Relaxed point defects in NaAl5BeLi4Mg4Zn5Te20 (P1)

Each is one defect in a periodic cell, named by the atoms that it adds and removes. Nearby atoms may have rearranged, and its site needn't be the most stable one. Unless it was free, the lattice is the bulk crystal's, which may come from another functional.

Al in place of one Te atom (Al11Be2Li8Mg8Na2Te39Zn10, charge +5), loosely relaxed in r2SCAN:
80
Lattice="-0.015 -0.0068 12.1692 -14.1186 -0.0279 0.019 -0.0279 -14.1391 0.0095" pbc="T T T"
Al -4.267 -1.43 0.014
Al -1.446 -9.639 0.112
Mg -11.362 -8.459 0.145
Mg -2.914 -5.571 0.112
Al -12.747 -4.353 0.057
Te -11.76 -13.513 1.383
Te -6.32 -2.157 1.434
Te -7.842 -12.13 1.467
Te -10.673 -3.669 1.542
Te -9.064 -7.768 1.579
Te -5.13 -6.364 1.631
Te -3.405 -10.566 1.654
Te -13.595 -8.909 1.739
Te -0.612 -4.994 1.712
Te -2.38 -0.76 1.705
Li -13.479 -11.512 2.356
Zn -7.895 -9.749 2.67
Al -9.752 -13.11 2.852
Zn -5.596 -4.154 2.988
Zn -1.522 -2.863 3.043
Zn -11.446 -1.696 2.994
Zn -2.897 -12.736 3.136
Li -4.327 -8.476 3.174
Be -0.099 -6.98 3.171
Li -9.884 -5.708 3.234
Li -6.892 -0.253 3.188
Te -7.82 -4.42 4.403
Te -2.071 -7.568 4.452
Te -12.157 -6.512 4.52
Te -13.529 -2.003 4.52
Te -4.965 -13.356 4.65
Te -0.751 -12.106 4.552
Te -3.53 -3.622 4.579
Te -9.343 -0.745 4.576
Te -6.448 -9.409 4.674
Na -7.13 -6.842 5.916
Mg -1.589 -9.84 5.975
Al -0.128 -14.093 6.119
Al -2.752 -5.66 6.127
Mg -12.713 -4.216 6.077
Al -5.628 -11.356 6.153
Mg -4.134 -1.391 6.175
Al -8.222 -3.134 6.509
Al -11.729 -8.003 6.562
Mg -9.805 -13.269 6.828
Te -9.412 -7.824 7.638
Te -4.785 -6.239 7.594
Te -0.746 -4.915 7.621
Te -3.68 -10.551 7.687
Te -13.572 -9.256 7.712
Te -10.462 -3.595 7.681
Te -12.3 -13.434 7.789
Te -6.403 -1.869 7.803
Te -1.965 -0.707 7.754
Te -7.601 -12.032 7.865
Zn -4.272 -8.332 9.013
Zn -8.55 -9.84 9.15
Be -7.004 -14.054 9.248
Li -2.722 -12.627 9.209
Zn -12.847 -11.273 9.237
Li -0.167 -7.027 9.227
Li -5.553 -4.177 9.163
Zn -1.315 -2.875 9.183
Li -11.309 -1.47 9.166
Zn -9.971 -5.739 9.267
Te -9.018 -0.594 10.416
Te -7.787 -5.069 10.545
Te -5.003 -13.579 10.575
Te -10.626 -10.627 10.606
Te -6.445 -9.011 10.56
Te -13.282 -2.448 10.619
Te -2.307 -7.765 10.706
Te -12.073 -6.373 10.69
Te -3.457 -3.385 10.666
Te -0.698 -11.651 10.838
Mg -5.136 -11.14 11.796
Al -9.815 -12.74 11.863
Na -0.388 -0.184 11.879
Mg -8.537 -2.883 12.08
Al -7.101 -6.979 12.177

Al in place of one Te atom (Al11Be2Li8Mg8Na2Te39Zn10, charge -3), relaxed in r2SCAN:
80
Lattice="-0.015 -0.0068 12.1692 -14.1186 -0.0279 0.019 -0.0279 -14.1391 0.0095" pbc="T T T"
Al -1.395 -9.838 0.033
Al -7.102 -7.084 0.031
Al -12.718 -4.325 0.033
Mg -11.299 -8.499 0.123
Mg -2.833 -5.603 0.098
Na -14.069 -0.091 0.211
Te -10.679 -3.532 1.45
Te -11.629 -13.345 1.53
Te -7.74 -12.01 1.497
Te -3.414 -10.658 1.526
Te -6.38 -2.168 1.471
Te -9.047 -7.816 1.641
Te -5.104 -6.381 1.589
Te -2.436 -0.825 1.625
Te -13.573 -9.068 1.681
Te -0.572 -5.051 1.666
Li -12.761 -11.381 3.02
Zn -2.848 -12.796 3.083
Zn -8.44 -10.002 3.075
Li -4.218 -8.542 3.064
Be -14.115 -7.076 3.083
Li -9.968 -5.588 3.075
Zn -5.755 -4.211 3.056
Zn -11.499 -1.403 3.07
Li -7.071 -0.042 3.074
Zn -1.218 -2.693 3.362
Te -2.013 -7.598 4.433
Te -0.785 -12.125 4.55
Te -10.588 -10.588 4.545
Te -6.326 -9.466 4.522
Te -12.125 -6.59 4.499
Te -7.847 -4.682 4.531
Te -3.579 -3.656 4.528
Al -13.307 -2.072 4.487
Te -4.962 -13.405 4.622
Te -9.204 -0.777 4.577
Mg -1.49 -9.89 5.985
Al -11.415 -8.593 6.04
Na -7.062 -7.062 6.031
Mg -12.752 -4.177 5.968
Al -14.119 -0.249 5.972
Al -5.669 -11.379 6.112
Al -2.743 -5.646 6.079
Al -8.504 -2.743 6.125
Mg -10.015 -12.806 6.164
Mg -4.195 -1.448 6.199
Te -3.667 -10.596 7.644
Te -13.407 -9.244 7.611
Te -9.418 -7.89 7.633
Te -4.72 -6.302 7.626
Te -0.783 -4.962 7.645
Te -12.219 -13.436 7.701
Te -7.692 -12.095 7.742
Te -10.466 -3.65 7.655
Te -6.519 -1.958 7.735
Te -2.018 -0.704 7.727
Zn -4.22 -8.419 9.049
Zn -12.763 -11.325 9.121
Zn -8.544 -9.909 9.092
Li -0.074 -7.1 9.147
Li -5.636 -4.205 9.102
Zn -1.414 -2.856 9.136
Li -11.341 -1.481 9.125
Be -7.102 -14.128 9.152
Li -2.807 -12.7 9.219
Zn -9.95 -5.753 9.154
Te -5.106 -13.59 10.508
Te -6.406 -9.084 10.55
Te -9.057 -0.553 10.47
Te -10.562 -10.678 10.626
Te -7.779 -5.162 10.565
Te -13.424 -2.407 10.632
Te -0.677 -11.792 10.685
Te -2.218 -7.846 10.697
Te -12.032 -6.378 10.672
Te -3.55 -3.431 10.666
Mg -8.562 -2.875 12.024
Al -9.759 -12.738 12.134
Mg -5.597 -11.338 12.088
Al -4.366 -1.414 12.163

Al in place of one Te atom (Al11Be2Li8Mg8Na2Te39Zn10, charge +2, atomic moments summing to 0.4 μB), relaxed in r2SCAN:
80
Lattice="-0.015 -0.0068 12.1692 -14.1186 -0.0279 0.019 -0.0279 -14.1391 0.0095" pbc="T T T"
Na -0.078 -14.094 0.048
Al -1.384 -9.82 0.032
Al -12.763 -4.252 0.02
Al -4.331 -1.468 0.009
Mg -11.308 -8.468 0.067
Mg -2.874 -5.637 0.113
Te -11.728 -13.341 1.47
Te -7.767 -12.004 1.491
Te -3.382 -10.693 1.522
Te -10.671 -3.586 1.489
Te -6.382 -2.141 1.489
Te -9.052 -7.833 1.569
Te -5.113 -6.425 1.573
Te -13.558 -9.034 1.656
Te -0.585 -4.975 1.735
Te -2.359 -0.847 1.651
Zn -10.725 -1.255 2.58
Zn -5.908 -4.291 2.896
Li -12.69 -11.295 3.015
Zn -8.394 -9.96 3.043
Li -4.238 -8.591 3.049
Li -7.144 -14.144 3.069
Zn -2.912 -12.805 3.084
Be -14.122 -7.094 3.08
Li -9.826 -5.67 3.056
Zn -1.617 -2.895 3.131
Te -1.977 -7.657 4.386
Te -12.025 -6.682 4.369
Te -0.72 -12.205 4.47
Te -10.534 -10.611 4.513
Te -6.342 -9.401 4.533
Te -3.761 -3.718 4.501
Te -5.01 -13.362 4.573
Te -7.81 -4.787 4.587
Te -9.25 -0.792 4.642
Al -0.625 -2.324 5.447
Al -2.78 -5.724 5.941
Mg -1.446 -9.935 5.986
Al -11.319 -8.654 6.018
Al -5.677 -11.322 6.087
Al -8.45 -2.82 6.099
Mg -4.398 -1.431 6.096
Al -14.132 -14.042 6.219
Mg -9.936 -12.71 6.199
Na -6.909 -7.078 6.227
Mg -12.245 -5.129 6.551
Te -0.735 -4.485 7.21
Te -3.639 -10.595 7.59
Te -13.38 -9.15 7.557
Te -2.108 -0.739 7.615
Te -9.406 -7.863 7.652
Te -4.513 -6.261 7.727
Te -10.412 -3.557 7.721
Te -6.558 -1.956 7.743
Te -12.161 -13.381 7.758
Te -7.644 -12.094 7.763
Zn -12.766 -11.177 9.145
Zn -8.504 -9.906 9.1
Zn -4.171 -8.479 9.066
Li -0.132 -7.033 9.124
Li -5.661 -4.196 9.055
Be -7.072 -14.115 9.184
Li -2.844 -12.614 9.216
Zn -9.916 -5.753 9.212
Li -11.3 -1.418 9.187
Zn -1.454 -2.735 9.299
Te -5.038 -13.641 10.536
Te -6.366 -9.108 10.524
Te -9.04 -0.539 10.488
Te -0.691 -11.722 10.606
Te -10.561 -10.665 10.606
Te -12.091 -6.29 10.648
Te -7.756 -5.162 10.562
Te -13.405 -2.33 10.615
Te -2.191 -7.822 10.709
Te -3.562 -3.472 10.658
Mg -8.508 -2.872 11.991
Al -9.752 -12.712 12.113
Mg -5.589 -11.362 12.09
Al -7.104 -7.135 12.161

Al in place of one Te atom (Al11Be2Li8Mg8Na2Te39Zn10, charge +4, atomic moments summing to 0.4 μB), relaxed in r2SCAN:
80
Lattice="-0.015 -0.0068 12.1692 -14.1186 -0.0279 0.019 -0.0279 -14.1391 0.0095" pbc="T T T"
Al -12.752 -4.308 0.023
Al -1.455 -9.681 0.074
Mg -11.365 -8.482 0.104
Mg -2.922 -5.593 0.092
Na -14.052 -0.17 0.079
Te -6.277 -2.188 1.426
Te -7.726 -12.166 1.461
Te -10.707 -3.625 1.547
Te -3.417 -10.582 1.632
Te -9.084 -7.834 1.594
Te -5.135 -6.397 1.618
Te -2.347 -0.74 1.625
Te -11.542 -13.32 1.718
Te -13.614 -8.901 1.7
Te -0.619 -4.974 1.684
Li -13.615 -11.527 2.223
Zn -7.972 -9.852 2.717
Zn -5.603 -4.187 2.994
Zn -1.522 -2.826 3.015
Zn -11.353 -1.594 3.015
Zn -2.922 -12.762 3.119
Be -0.105 -6.973 3.138
Li -6.911 -0.227 3.09
Li -4.353 -8.508 3.187
Li -9.878 -5.699 3.188
Al -9.619 -12.55 3.37
Te -2.072 -7.568 4.437
Te -7.792 -4.497 4.423
Te -0.767 -12.109 4.514
Te -12.162 -6.522 4.509
Te -13.502 -1.987 4.484
Te -9.226 -0.865 4.548
Te -4.996 -13.377 4.635
Te -3.52 -3.609 4.569
Te -6.496 -9.426 4.699
Mg -1.594 -9.852 5.957
Na -7.164 -6.874 6.033
Al -0.111 -14.087 6.091
Al -2.74 -5.651 6.111
Mg -12.708 -4.199 6.058
Al -5.662 -11.385 6.166
Mg -4.168 -1.392 6.203
Al -8.325 -2.884 6.319
Mg -9.873 -12.924 6.376
Al -11.754 -8.018 6.558
Te -4.756 -6.256 7.596
Te -0.739 -4.9 7.608
Te -10.454 -3.608 7.633
Te -12.216 -13.392 7.666
Te -3.68 -10.586 7.668
Te -13.584 -9.287 7.723
Te -9.46 -7.884 7.681
Te -1.959 -0.681 7.729
Te -7.669 -12.088 7.828
Te -6.439 -1.915 7.809
Zn -4.273 -8.377 9
Li -11.298 -1.458 9.087
Be -7.071 -14.115 9.235
Zn -12.841 -11.336 9.242
Zn -8.563 -9.918 9.178
Li -0.162 -7.026 9.206
Zn -9.975 -5.72 9.237
Li -5.605 -4.21 9.152
Zn -1.335 -2.846 9.165
Li -2.741 -12.645 9.263
Te -9.059 -0.632 10.479
Te -5.053 -13.58 10.553
Te -6.44 -9.061 10.553
Te -7.808 -5.107 10.576
Te -3.472 -3.411 10.629
Te -13.31 -2.396 10.589
Te -10.622 -10.709 10.65
Te -2.302 -7.792 10.68
Te -12.073 -6.352 10.683
Te -0.664 -11.758 10.888
Al -9.77 -12.788 11.993
Mg -5.355 -11.236 11.971
Mg -8.531 -2.897 12.113
Al -4.275 -1.443 12.132
Al -7.122 -7.044 12.181

Al in place of one Te atom (Al11Be2Li8Mg8Na2Te39Zn10, charge -2, atomic moments summing to 0.3 μB), relaxed in r2SCAN:
80
Lattice="-0.015 -0.0068 12.1692 -14.1186 -0.0279 0.019 -0.0279 -14.1391 0.0095" pbc="T T T"
Al -1.395 -9.83 0.03
Al -12.722 -4.321 0.033
Mg -11.311 -8.497 0.113
Mg -2.86 -5.625 0.078
Na -14.077 -0.073 0.164
Te -7.769 -12.01 1.513
Te -3.402 -10.676 1.527
Te -10.664 -3.572 1.463
Te -6.36 -2.161 1.474
Te -11.651 -13.441 1.6
Te -9.052 -7.83 1.614
Te -5.126 -6.388 1.564
Te -13.574 -9.073 1.681
Te -0.593 -5.065 1.653
Te -2.393 -0.854 1.653
Li -12.746 -11.386 3.015
Li -4.23 -8.55 3.049
Zn -5.77 -4.226 3.021
Zn -2.849 -12.81 3.096
Zn -8.438 -9.989 3.079
Be -14.13 -7.089 3.075
Li -9.919 -5.629 3.064
Zn -11.389 -1.535 3.143
Li -7.057 -0.03 3.063
Zn -1.287 -2.839 3.33
Te -2.011 -7.62 4.425
Al -13.443 -1.897 4.39
Te -10.601 -10.544 4.548
Te -6.329 -9.462 4.527
Te -12.12 -6.574 4.46
Te -7.832 -4.693 4.54
Te -3.605 -3.674 4.525
Te -4.962 -13.406 4.626
Te -0.767 -12.145 4.555
Te -9.183 -0.767 4.584
Mg -12.697 -4.177 5.875
Mg -1.481 -9.904 5.995
Al -5.67 -11.375 6.115
Al -11.411 -8.561 6.065
Na -7.043 -7.069 6.065
Al -2.735 -5.662 6.058
Al -8.475 -2.74 6.12
Al -0.012 -0.144 6.069
Mg -10.006 -12.769 6.158
Mg -4.197 -1.446 6.199
Te -0.737 -4.868 7.535
Te -3.664 -10.599 7.639
Te -13.411 -9.222 7.616
Te -4.683 -6.297 7.639
Te -10.499 -3.616 7.597
Te -12.196 -13.417 7.729
Te -9.418 -7.886 7.661
Te -6.516 -1.956 7.748
Te -7.687 -12.099 7.758
Te -2.036 -0.676 7.759
Zn -4.211 -8.43 9.047
Zn -12.762 -11.291 9.143
Zn -8.549 -9.926 9.125
Li -0.086 -7.032 9.092
Zn -9.989 -5.736 9.137
Li -5.639 -4.208 9.097
Zn -1.409 -2.842 9.137
Li -11.327 -1.478 9.145
Be -7.094 -14.13 9.179
Li -2.826 -12.67 9.248
Te -5.096 -13.597 10.548
Te -6.401 -9.09 10.546
Te -7.806 -5.144 10.538
Te -9.058 -0.561 10.489
Te -13.418 -2.407 10.629
Te -0.679 -11.778 10.677
Te -10.576 -10.705 10.66
Te -2.202 -7.842 10.678
Te -12.055 -6.37 10.667
Te -3.538 -3.442 10.651
Mg -8.542 -2.871 12.034
Mg -5.613 -11.339 12.113
Al -9.795 -12.779 12.182
Al -7.138 -7.089 12.167
Al -4.33 -1.438 12.174

Al in place of one Na atom (Al11Be2Li8Mg8NaTe40Zn10, charge +1, atomic moments summing to 0.4 μB), loosely relaxed in r2SCAN:
80
Lattice="-0.015 -0.0068 12.1692 -14.1186 -0.0279 0.019 -0.0279 -14.1391 0.0095" pbc="T T T"
Mg -2.883 -5.705 0.031
Al -1.374 -9.926 0.088
Mg -11.315 -8.425 0.068
Al -12.762 -4.185 0.092
Al -14.054 -14.119 0.297
Te -11.701 -13.367 1.458
Te -7.742 -11.993 1.526
Te -3.404 -10.709 1.545
Te -6.38 -2.184 1.506
Te -2.404 -0.832 1.535
Te -9.061 -7.822 1.591
Te -5.106 -6.399 1.57
Te -10.716 -3.523 1.567
Te -13.559 -9.042 1.662
Te -0.619 -5.022 1.67
Li -12.731 -11.313 3.007
Zn -5.732 -4.243 3.016
Zn -1.478 -2.856 3.03
Zn -11.275 -1.368 2.983
Li -7.103 -0.036 3.045
Zn -2.917 -12.823 3.091
Zn -8.421 -9.949 3.076
Li -4.222 -8.549 3.071
Be -14.121 -7.09 3.125
Li -9.876 -5.661 3.108
Te -1.986 -7.617 4.45
Te -13.459 -2.024 4.449
Te -0.762 -12.175 4.477
Te -10.595 -10.53 4.529
Te -6.324 -9.446 4.537
Te -12.115 -6.573 4.486
Te -3.527 -3.654 4.53
Te -4.998 -13.415 4.595
Te -7.783 -4.7 4.558
Te -9.265 -0.754 4.578
Mg -1.483 -9.923 6.004
Mg -12.666 -4.283 6.019
Al -0.08 -14.135 6.07
Mg -9.951 -12.695 6.149
Al -5.667 -11.366 6.108
Al -11.413 -8.581 6.09
Na -7.05 -7.088 6.123
Al -2.686 -5.668 6.099
Al -8.486 -2.757 6.103
Mg -4.257 -1.443 6.157
Te -12.176 -13.498 7.642
Te -3.643 -10.64 7.638
Te -13.42 -9.278 7.638
Te -4.646 -6.298 7.648
Te -0.705 -4.877 7.634
Te -10.491 -3.598 7.626
Te -2.008 -0.717 7.646
Te -9.449 -7.881 7.698
Te -6.536 -1.956 7.72
Te -7.67 -12.099 7.767
Zn -4.208 -8.462 9.026
Zn -12.732 -11.364 9.1
Zn -8.533 -9.92 9.133
Li -0.07 -7.084 9.139
Li -5.672 -4.218 9.078
Zn -1.427 -2.816 9.146
Be -7.079 -14.139 9.161
Li -2.816 -12.737 9.214
Zn -9.976 -5.726 9.162
Li -11.302 -1.469 9.168
Te -5.069 -13.64 10.534
Te -6.391 -9.086 10.541
Te -9.043 -0.575 10.483
Te -10.599 -10.711 10.636
Te -7.824 -5.122 10.575
Te -3.529 -3.479 10.624
Te -2.167 -7.975 10.685
Te -12.101 -6.199 10.697
Te -0.597 -12.003 10.751
Te -13.499 -2.125 10.757
Al -9.683 -12.741 12.118
Mg -5.603 -11.351 12.084
Mg -8.559 -2.871 12.077
Al -4.416 -1.52 12.131
Al -7.129 -7.087 12.171

Al in place of one Li atom (Al11Be2Li7Mg8Na2Te40Zn10, charge +2), relaxed in r2SCAN:
80
Lattice="-0.015 -0.0068 12.1692 -14.1186 -0.0279 0.019 -0.0279 -14.1391 0.0095" pbc="T T T"
Al -9.777 -12.787 0.024
Al -1.426 -9.818 0.018
Mg -2.897 -5.624 0.041
Mg -11.377 -8.555 0.087
Te -11.757 -13.442 1.54
Te -7.805 -11.942 1.51
Te -3.408 -10.688 1.527
Te -6.329 -2.124 1.53
Te -9.092 -7.754 1.647
Te -5.1 -6.414 1.59
Te -10.709 -3.591 1.563
Te -2.347 -0.786 1.597
Te -13.596 -9.05 1.687
Te -0.617 -5.015 1.684
Zn -5.688 -4.232 2.926
Li -12.751 -11.352 3.002
Be -14.121 -7.066 3.039
Zn -1.531 -2.831 3.04
Li -7.13 -14.104 3.067
Zn -2.929 -12.795 3.104
Li -4.167 -8.572 3.076
Al -9.887 -5.624 3.053
Zn -11.304 -1.345 3.066
Zn -8.412 -10.001 3.188
Te -1.926 -7.606 4.439
Te -0.772 -12.165 4.504
Te -10.608 -10.542 4.533
Te -6.295 -9.435 4.532
Te -12.016 -6.49 4.451
Te -7.853 -4.758 4.493
Te -3.582 -3.669 4.543
Te -13.49 -2.019 4.474
Te -5.005 -13.4 4.625
Te -9.246 -0.785 4.596
Mg -1.481 -9.919 6.018
Al -0.097 -14.115 6.111
Al -5.669 -11.355 6.13
Al -11.312 -8.593 6.11
Na -7.022 -7.121 6.137
Al -2.707 -5.688 6.075
Mg -12.704 -4.195 6.072
Al -8.547 -2.752 6.149
Mg -9.969 -12.72 6.187
Mg -4.239 -1.424 6.183
Te -3.667 -10.592 7.648
Te -13.374 -9.199 7.565
Te -4.674 -6.27 7.629
Te -0.728 -4.933 7.596
Te -12.196 -13.468 7.683
Te -9.383 -7.901 7.723
Te -10.495 -3.635 7.655
Te -6.547 -1.999 7.707
Te -1.992 -0.755 7.696
Te -7.677 -12.112 7.782
Zn -4.225 -8.414 9.041
Zn -12.783 -11.281 9.092
Li -0.095 -7.101 9.13
Li -5.637 -4.208 9.096
Li -2.831 -12.706 9.188
Zn -8.538 -9.967 9.182
Zn -9.98 -5.769 9.192
Zn -1.349 -2.884 9.168
Li -11.293 -1.475 9.166
Be -7.07 -0.022 9.172
Te -5.085 -13.631 10.535
Te -9.059 -0.582 10.523
Te -0.714 -11.713 10.596
Te -6.418 -9.07 10.583
Te -7.819 -5.097 10.573
Te -3.522 -3.434 10.629
Te -10.608 -10.754 10.658
Te -2.224 -7.827 10.684
Te -12.062 -6.393 10.687
Te -13.357 -2.411 10.654
Na -0.053 -14.113 12.138
Mg -5.608 -11.354 12.101
Mg -8.464 -2.837 12.071
Al -7.092 -7.031 12.156
Al -12.804 -4.382 12.171
Al -4.326 -1.461 12.151

Al in place of one Zn atom (Al11Be2Li8Mg8Na2Te40Zn9, charge +1), relaxed in r2SCAN:
80
Lattice="-0.015 -0.0068 12.1692 -14.1186 -0.0279 0.019 -0.0279 -14.1391 0.0095" pbc="T T T"
Al -1.419 -9.816 0.025
Al -12.727 -4.294 0.037
Mg -11.36 -8.539 0.098
Mg -2.884 -5.614 0.062
Te -7.801 -12.002 1.52
Te -3.41 -10.68 1.547
Te -6.323 -2.141 1.501
Te -11.758 -13.372 1.581
Te -9.058 -7.853 1.618
Te -5.108 -6.383 1.589
Te -10.709 -3.551 1.554
Te -2.34 -0.798 1.602
Te -13.607 -9.036 1.687
Te -0.6 -5.016 1.682
Li -12.754 -11.299 3.016
Li -4.22 -8.54 3.041
Zn -5.704 -4.201 3.017
Zn -1.471 -2.846 3.049
Zn -11.265 -1.385 2.974
Zn -2.907 -12.808 3.093
Al -8.439 -9.976 3.066
Be -0.019 -7.044 3.097
Li -9.863 -5.625 3.122
Li -7.108 -0.052 3.085
Te -2.008 -7.627 4.43
Te -0.762 -12.173 4.506
Te -10.57 -10.527 4.539
Te -6.371 -9.446 4.522
Te -12.103 -6.545 4.456
Te -7.76 -4.672 4.534
Te -3.528 -3.653 4.543
Te -13.444 -2.03 4.474
Te -5 -13.412 4.608
Te -9.254 -0.784 4.605
Mg -1.487 -9.912 5.996
Mg -12.668 -4.278 6.038
Al -5.691 -11.4 6.127
Al -11.394 -8.501 6.088
Na -7.067 -7.03 6.114
Al -2.711 -5.689 6.082
Al -8.464 -2.772 6.131
Al -0.059 -0.011 6.083
Mg -9.959 -12.758 6.184
Mg -4.241 -1.445 6.19
Te -3.686 -10.589 7.609
Te -13.395 -9.248 7.577
Te -4.684 -6.283 7.632
Te -0.724 -4.939 7.593
Te -10.465 -3.629 7.631
Te -12.195 -13.476 7.673
Te -9.419 -7.882 7.7
Te -1.994 -0.748 7.684
Te -7.686 -12.105 7.786
Te -6.529 -1.951 7.756
Zn -4.209 -8.413 9.038
Zn -12.808 -11.317 9.102
Zn -8.555 -9.93 9.148
Li -0.064 -7.097 9.139
Li -5.669 -4.217 9.11
Zn -1.367 -2.894 9.146
Be -7.084 -14.14 9.21
Li -2.837 -12.7 9.166
Zn -9.983 -5.742 9.192
Li -11.288 -1.501 9.157
Te -6.401 -9.091 10.548
Te -9.051 -0.573 10.536
Te -5.069 -13.606 10.556
Te -0.738 -11.74 10.616
Te -10.617 -10.741 10.637
Te -7.828 -5.127 10.612
Te -3.529 -3.438 10.622
Te -13.389 -2.398 10.617
Te -2.216 -7.829 10.686
Te -12.051 -6.36 10.716
Mg -5.583 -11.328 12.093
Mg -8.539 -2.862 12.118
Na -14.147 -14.164 12.187
Al -9.848 -12.787 12.163
Al -7.086 -7.09 12.169
Al -4.322 -1.468 12.155

Al in place of one Be atom (Al11BeLi8Mg8Na2Te40Zn10, charge +1), relaxed in r2SCAN:
80
Lattice="-0.015 -0.0068 12.1692 -14.1186 -0.0279 0.019 -0.0279 -14.1391 0.0095" pbc="T T T"
Mg -2.956 -5.627 0.016
Na -14.093 -0.027 0.024
Mg -11.237 -8.519 0.051
Te -7.791 -12.023 1.523
Te -3.42 -10.684 1.532
Te -6.325 -2.145 1.508
Te -11.75 -13.368 1.557
Te -13.554 -9.148 1.592
Te -9.056 -7.834 1.614
Te -5.122 -6.385 1.579
Te -0.631 -4.925 1.609
Te -10.702 -3.541 1.552
Te -2.349 -0.781 1.594
Li -4.295 -8.573 3.012
Zn -5.729 -4.217 3.004
Zn -11.247 -1.357 2.955
Zn -2.936 -12.802 3.103
Li -12.711 -11.356 3.079
Zn -8.42 -9.982 3.071
Al -14.119 -7.08 3.105
Li -9.801 -5.624 3.053
Zn -1.499 -2.772 3.097
Li -7.113 -0.033 3.068
Te -0.773 -12.172 4.501
Te -6.34 -9.448 4.536
Te -2.108 -7.673 4.506
Te -11.996 -6.516 4.544
Te -3.539 -3.654 4.543
Te -13.437 -2.015 4.467
Te -5.008 -13.41 4.614
Te -10.584 -10.527 4.552
Te -7.759 -4.685 4.554
Te -9.257 -0.775 4.605
Al -0.082 -14.138 6.096
Al -5.688 -11.363 6.113
Mg -1.483 -9.987 6.076
Al -11.355 -8.601 6.131
Na -7.063 -7.08 6.098
Al -2.748 -5.645 6.128
Mg -12.671 -4.212 6.077
Al -8.461 -2.759 6.12
Mg -9.965 -12.719 6.168
Mg -4.252 -1.428 6.187
Te -13.4 -9.234 7.609
Te -0.725 -4.94 7.596
Te -10.452 -3.625 7.634
Te -12.192 -13.48 7.671
Te -3.691 -10.613 7.654
Te -9.405 -7.893 7.722
Te -4.708 -6.275 7.657
Te -6.529 -1.949 7.747
Te -1.993 -0.753 7.673
Te -7.677 -12.112 7.777
Zn -4.235 -8.426 9.046
Zn -12.785 -11.32 9.103
Zn -8.53 -9.954 9.149
Li -0.068 -7.093 9.145
Li -5.684 -4.195 9.109
Zn -1.37 -2.885 9.143
Li -11.269 -1.488 9.145
Be -7.089 -14.139 9.201
Li -2.843 -12.728 9.173
Zn -9.966 -5.744 9.188
Te -5.068 -13.613 10.545
Te -9.052 -0.582 10.521
Te -0.732 -11.775 10.594
Te -10.601 -10.764 10.626
Te -6.401 -9.09 10.56
Te -7.821 -5.118 10.599
Te -3.533 -3.424 10.611
Te -13.381 -2.379 10.595
Te -2.215 -7.833 10.675
Te -12.055 -6.357 10.697
Mg -5.636 -11.355 12.106
Al -1.486 -9.869 12.14
Mg -8.528 -2.856 12.099
Al -9.787 -12.792 12.181
Al -7.137 -7.091 12.178
Al -12.682 -4.275 12.155
Al -4.341 -1.46 12.152
